Relaxed structures from a DFT study of interstitial O at the asymmetric 53° grain boundary (12 -10 -2 3)/(-4 -6 10 13) in hcp Ru

They can include metastable forms and reference structures, such as a clean host or a free molecule. Learned potentials proposed many of the starting structures, and made any amorphous part.

The boundary with its guests taken out again (Ru286), relaxed in r2SCAN:
286
Lattice="11.129 0 0.0019 1.6223 11.665 0.0046 -3.8597 5.9983 30.2284" pbc="T T T"
Ru 1.307 0.129 0.119
Ru 9.812 6.754 0.093
Ru 8.185 1.976 0.27
Ru 1.295 7.015 0.345
Ru 10.804 2.24 0.524
Ru 8.175 8.871 0.523
Ru 6.546 4.09 0.677
Ru 10.783 9.12 0.755
Ru 9.16 4.345 0.916
Ru 6.522 10.978 0.922
Ru 4.903 6.187 1.132
Ru 9.146 11.231 1.185
Ru 3.267 1.408 1.305
Ru 7.527 6.457 1.371
Ru 5.877 1.679 1.562
Ru 3.246 8.32 1.576
Ru 1.656 3.531 1.736
Ru 5.87 8.577 1.78
Ru 4.285 3.76 1.978
Ru 1.611 10.412 1.966
Ru 11.129 5.642 2.172
Ru 4.231 10.676 2.241
Ru 9.501 0.843 2.346
Ru 2.616 5.906 2.442
Ru 0.991 1.12 2.601
Ru 9.501 7.748 2.632
Ru 7.839 2.966 2.774
Ru 0.97 8.011 2.866
Ru 10.483 3.248 3.004
Ru 7.842 9.856 3.036
Ru 6.256 5.044 3.209
Ru 10.463 10.109 3.282
Ru 8.875 5.293 3.422
Ru 6.19 11.966 3.447
Ru 4.576 7.189 3.624
Ru 8.774 12.226 3.618
Ru 2.956 2.362 3.801
Ru 7.17 7.489 3.814
Ru 5.579 2.622 4.082
Ru 2.888 9.28 4.11
Ru 1.34 4.501 4.271
Ru 5.53 9.538 4.314
Ru 3.995 4.778 4.399
Ru 1.263 11.39 4.396
Ru 9.13 1.866 4.675
Ru 10.876 6.62 4.707
Ru 3.855 11.647 4.749
Ru 0.642 2.12 5.013
Ru 2.293 6.863 4.952
Ru 9.145 8.78 5.104
Ru 7.555 3.874 5.357
Ru 0.602 9.007 5.529
Ru 7.452 10.862 5.506
Ru 10.186 4.208 5.577
Ru 5.934 6.059 5.644
Ru 8.507 6.362 5.639
Ru 10.01 11.173 5.667
Ru 4.246 1.241 5.936
Ru 4.245 8.1 6.041
Ru 2.836 3.343 6.154
Ru 6.932 8.517 6.511
Ru 5.383 3.53 6.669
Ru 2.06 12.064 6.732
Ru 3.77 5.564 6.826
Ru 5.008 10.402 6.785
Ru 8.445 13.013 6.823
Ru 1.22 5.274 6.883
Ru 9.358 1.861 7.028
Ru 2.442 9.625 7.248
Ru 10.132 6.356 7.426
Ru 7.508 5.968 7.762
Ru 11.221 10.81 7.755
Ru 1.574 2.419 7.861
Ru 8.553 10.515 7.853
Ru 5.285 7.223 8.101
Ru -0.65 3.843 8.165
Ru 2.588 7.158 8.223
Ru 7.806 3.517 8.276
Ru 6.325 11.89 8.342
Ru 0.312 8.358 8.428
Ru 3.666 11.647 8.602
Ru 5.507 4.773 8.849
Ru 8.796 8.078 8.768
Ru 2.895 4.501 8.988
Ru 6.559 9.37 9.09
Ru 9.815 12.58 9.138
Ru 1.287 12.827 9.062
Ru 0.701 5.788 9.435
Ru 3.961 9.095 9.39
Ru 5.919 2.225 9.484
Ru 9.21 5.491 9.692
Ru 3.272 1.99 9.806
Ru 1.708 10.331 9.809
Ru 10.204 10.047 10.005
Ru 6.898 6.779 10.09
Ru 0.985 3.232 10.224
Ru 4.234 6.531 10.304
Ru 7.884 11.309 10.374
Ru 9.475 2.96 10.451
Ru 1.962 7.805 10.634
Ru 5.287 11.079 10.653
Ru 7.206 4.215 10.841
Ru 10.474 7.529 10.849
Ru 4.607 3.943 11.082
Ru 2.965 12.34 11.075
Ru 8.2 8.793 11.219
Ru 0.346 12.051 11.306
Ru 2.309 5.215 11.473
Ru 5.58 8.541 11.496
Ru 9.167 13.329 11.603
Ru -0.307 4.965 11.735
Ru 3.322 9.785 11.858
Ru 6.562 13.078 11.888
Ru 8.541 6.229 12.111
Ru 0.674 9.527 12.12
Ru 2.649 2.67 12.287
Ru 5.917 5.964 12.347
Ru 9.508 10.78 12.497
Ru 1.643 14.08 12.536
Ru 3.618 7.241 12.721
Ru 6.908 10.531 12.723
Ru 8.866 3.668 12.91
Ru 0.998 6.977 12.955
Ru 4.617 11.792 13.117
Ru 6.242 3.421 13.154
Ru 9.839 8.24 13.324
Ru 1.985 11.525 13.365
Ru 3.95 4.681 13.552
Ru 7.218 7.983 13.569
Ru -0.323 12.795 13.748
Ru 1.349 4.415 13.786
Ru 4.936 9.243 13.954
Ru 8.208 12.54 13.967
Ru -0.948 5.683 14.178
Ru 2.314 8.984 14.198
Ru 7.565 5.425 14.415
Ru 5.916 13.797 14.354
Ru 0.025 10.241 14.575
Ru 3.288 13.537 14.614
Ru 5.261 6.687 14.794
Ru 8.537 9.983 14.82
Ru -0.62 3.136 14.992
Ru 2.642 6.43 15.033
Ru 6.255 11.245 15.194
Ru 9.517 14.539 15.235
Ru 0.359 7.692 15.407
Ru 3.636 10.988 15.433
Ru 5.609 4.137 15.613
Ru 8.872 7.434 15.652
Ru 1.331 12.25 15.812
Ru 2.981 3.877 15.873
Ru 6.583 8.691 16.029
Ru 9.845 11.992 16.049
Ru 0.689 5.135 16.26
Ru 3.96 8.431 16.273
Ru 7.548 13.26 16.441
Ru 9.22 4.879 16.479
Ru 1.678 9.691 16.658
Ru 4.947 12.993 16.675
Ru 6.912 6.15 16.862
Ru -0.942 9.434 16.903
Ru 4.28 5.883 17.11
Ru 2.654 14.254 17.073
Ru 7.898 10.698 17.272
Ru 0.031 14.006 17.317
Ru 1.988 7.144 17.504
Ru 5.279 10.434 17.505
Ru 7.254 3.594 17.691
Ru -0.611 6.895 17.73
Ru 2.98 11.711 17.88
Ru 6.248 15.004 17.94
Ru 8.223 8.147 18.107
Ru 0.356 11.446 18.116
Ru 2.335 4.596 18.338
Ru 5.575 7.889 18.369
Ru 9.204 12.709 18.491
Ru -0.271 4.345 18.624
Ru 3.317 9.134 18.73
Ru 6.587 12.459 18.754
Ru 8.551 5.623 18.921
Ru 0.697 8.882 19.008
Ru 4.29 13.732 19.145
Ru 5.931 5.335 19.152
Ru -1.578 10.145 19.378
Ru 1.691 13.46 19.386
Ru 3.61 6.595 19.574
Ru 6.935 9.869 19.593
Ru -0.579 14.715 19.776
Ru 1.013 6.366 19.852
Ru 4.663 11.143 19.923
Ru 7.911 14.442 20.003
Ru 1.998 10.896 20.137
Ru -1.307 7.628 20.222
Ru 7.189 7.343 20.418
Ru 5.624 15.684 20.421
Ru -0.313 12.183 20.535
Ru 2.978 15.45 20.743
Ru 4.936 8.579 20.837
Ru 8.196 11.887 20.792
Ru -0.918 5.094 21.089
Ru 2.337 8.304 21.137
Ru 7.61 4.848 21.165
Ru 6.001 13.174 21.239
Ru 3.39 12.901 21.378
Ru 0.101 9.596 21.459
Ru 5.231 6.027 21.625
Ru 8.585 9.316 21.799
Ru 2.571 5.785 21.885
Ru 6.309 10.516 22.004
Ru 1.091 14.158 21.951
Ru 3.612 10.452 22.126
Ru 9.547 13.832 22.062
Ru 0.344 7.16 22.374
Ru 7.323 15.256 22.366
Ru -2.324 6.864 22.472
Ru 1.388 11.706 22.465
Ru -1.235 11.318 22.801
Ru 6.454 8.049 22.979
Ru -0.461 15.813 23.199
Ru 7.677 12.401 23.344
Ru 0.452 4.661 23.404
Ru 3.889 7.272 23.442
Ru 5.127 12.111 23.401
Ru 6.837 5.61 23.495
Ru 3.514 14.144 23.558
Ru 1.965 9.158 23.715
Ru 6.06 14.331 24.073
Ru 4.652 9.574 24.186
Ru 4.65 16.434 24.291
Ru -1.114 6.501 24.56
Ru 0.39 11.312 24.588
Ru 2.962 11.615 24.583
Ru 1.444 6.812 24.721
Ru 8.295 8.668 24.698
Ru -1.289 13.467 24.65
Ru 1.342 13.801 24.87
Ru -0.248 8.895 25.122
Ru 8.254 15.555 25.214
Ru 6.604 10.812 25.275
Ru 5.042 6.027 25.478
Ru -1.979 11.054 25.52
Ru -0.233 15.809 25.552
Ru 7.634 6.284 25.831
Ru 4.902 12.896 25.827
Ru 3.366 8.136 25.913
Ru 7.557 13.174 25.956
Ru 6.008 8.394 26.116
Ru 3.318 15.052 26.145
Ru 1.726 10.185 26.413
Ru 5.94 15.313 26.426
Ru 0.123 5.448 26.609
Ru 4.321 10.485 26.603
Ru 2.706 5.708 26.78
Ru 0.021 12.382 26.804
Ru -1.566 7.566 26.945
Ru 2.641 12.631 27.017
Ru 1.055 7.818 27.191
Ru -1.587 14.427 27.223
Ru 7.927 9.663 27.36
Ru 1.058 14.708 27.453
Ru -0.604 9.927 27.595
Ru 7.906 16.554 27.626
Ru 6.28 11.769 27.785
Ru -0.605 16.832 27.881
Ru 4.666 6.998 27.986
Ru -2.232 12.032 28.055
Ru 4.611 13.914 28.249
Ru 7.286 7.263 28.261
Ru 3.027 9.097 28.446
Ru 7.241 14.143 28.491
Ru 5.651 9.354 28.651
Ru 3.02 15.995 28.665
Ru 1.37 11.218 28.856
Ru 5.63 16.267 28.922
Ru -0.249 6.443 29.042
Ru 3.994 11.488 29.095
Ru 2.374 6.697 29.305
Ru -0.263 13.33 29.311
Ru -1.886 8.554 29.472
Ru 2.351 13.585 29.55
Ru 0.722 8.803 29.704
Ru -1.907 15.434 29.703
Ru 7.602 10.659 29.882
Ru 0.712 15.698 29.957
Ru -0.916 10.92 30.134
Ru 7.59 17.545 30.108
